Relaxed surfaces of RbTaCu2S4 (C2/m)

Miller indices refer to the conventional cell with roughly a = 13.7 Å, b = 3.6 Å, c = 9.3 Å, beta = 131.0°. A slab's termination, or an adsorbate's site, needn't be the most stable one. Unless it was free, the lattice is the bulk crystal's, which may come from another functional.

A (001) slab (8 Cu, 4 Rb, 16 S and 4 Ta atoms), relaxed in r2SCAN with the first 10 atoms held:
32
Lattice="6.8972 0 0 1.8984 6.9836 0 0 0 30.2258" pbc="T T F"
S 4.827 0.563 12.801
S 5.777 4.054 12.801
S 1.164 1.558 13.109
S 2.114 5.05 13.109
Rb 3.705 2.743 15.113
Rb 4.654 6.234 15.113
S 5.296 0.435 17.116
S 6.246 3.927 17.116
S 1.633 1.431 17.424
S 2.583 4.923 17.424
Rb 4.14 0.716 8.273
S 6.669 1.954 9.938
S 7.595 5.407 9.957
S 2.988 2.951 10.23
S 3.944 6.41 10.294
Ta 6.794 0.03 11.399
Cu 5.042 2.359 11.418
Cu 5.962 5.899 11.431
Cu 2.789 1.16 11.628
Ta 1.038 3.48 11.654
Cu 3.756 4.55 11.651
Cu 3.672 0.834 18.598
Cu 4.603 4.427 18.575
Ta 7.321 5.497 18.572
Ta 6.564 1.964 18.826
Cu 2.397 3.078 18.795
Cu 3.318 6.618 18.808
S 4.415 2.568 19.932
S 5.371 6.026 19.996
S 6.689 0.04 20.288
S 7.662 3.57 20.269
Rb 2.32 1.278 21.953

A (001) slab (4 Cu, 2 Rb, 8 S and 2 Ta atoms), relaxed in r2SCAN with the first 6 atoms held:
16
Lattice="3.6185 0 0 -1.8092 6.6556 0 0 0 28.2222" pbc="T T F"
Cu 0 4.245 11.418
Ta 0 0 11.531
Cu 1.809 2.411 11.645
S 1.809 4.511 12.801
S 1.809 0.715 13.109
Rb 0 2.856 15.113
Rb 1.809 3.871 8.356
S 0 5.936 9.916
S 0 2.136 10.227
S 1.809 5.02 17.076
S 1.809 1.223 17.396
Cu 1.809 3.302 18.525
Cu 0 1.469 18.741
Ta 0 5.586 18.751
S 0 3.526 19.936
S 1.809 6.417 20.201
